Relaxed structures from a DFT study of one Pt atom on free-standing monolayer h-BN with a single B vacancy, at 4% biaxial tension

They can include metastable forms and reference structures, such as a clean host or a free molecule. Learned potentials proposed many of the starting structures, and made any amorphous part.

A slab (B35N36Pt, net moment 1 μB), relaxed in r2SCAN+rVV10:
72
Lattice="15.5963 0 0 -7.7981 13.5068 0 0 0 14" pbc="T T F"
B 5.226 0.005 6.49
B 7.795 0.002 6.484
N 5.213 1.506 6.501
N 7.802 1.501 6.491
N 10.394 1.498 6.511
B 11.7 2.249 6.537
B 3.916 2.265 6.519
B 6.507 2.255 6.494
B 9.101 2.251 6.499
N 9.101 3.749 6.499
N -1.315 3.824 6.499
N 1.333 3.841 6.489
N 3.913 3.768 6.494
N 6.506 3.752 6.493
N 11.697 3.756 6.51
B -2.613 4.536 6.492
B 2.625 4.548 6.479
B 5.209 4.505 6.488
B 7.803 4.498 6.494
B 10.398 4.499 6.499
B 0.005 4.554 6.488
N -2.606 6.024 6.48
N -0.002 6.037 6.474
N 2.607 6.029 6.471
N 5.202 6 6.481
N 7.801 5.994 6.493
N 10.399 5.998 6.49
B 6.5 6.741 6.488
B 9.099 6.741 6.493
B -1.305 6.771 6.475
B 1.3 6.771 6.47
B 3.9 6.752 6.474
B 11.694 6.754 6.483
N -3.894 8.245 6.481
N 3.881 8.235 6.472
N 6.491 8.232 6.495
N 9.1 8.236 6.5
N -1.303 8.263 6.474
N 1.29 8.26 6.47
B -2.599 9.003 6.478
B -0.007 9.009 6.472
B 2.585 8.995 6.471
B 5.173 8.959 6.48
B 7.794 8.979 6.519
B 10.407 8.975 6.49
N 5.14 10.432 6.491
N -5.17 10.463 6.502
N -2.591 10.5 6.481
N -0.009 10.504 6.474
N 2.571 10.49 6.475
B -3.879 11.243 6.496
B 3.859 11.225 6.49
B -1.298 11.256 6.478
B 1.282 11.251 6.476
N 3.833 12.733 6.501
N -3.852 12.751 6.502
N -1.291 12.756 6.481
N 1.279 12.752 6.481
B 2.566 13.501 6.493
B 2.674 0.006 6.589
N 2.62 1.525 6.575
N 13.002 1.498 6.595
B -1.307 2.345 6.601
B 1.343 2.37 6.596
N 7.788 10.471 6.574
B 6.421 11.155 6.596
B 9.131 11.182 6.59
B 5.118 13.468 6.601
N 0.034 1.803 6.746
N -6.303 12.639 6.72
N 6.261 12.575 6.746
Pt 7.794 13.505 7.53
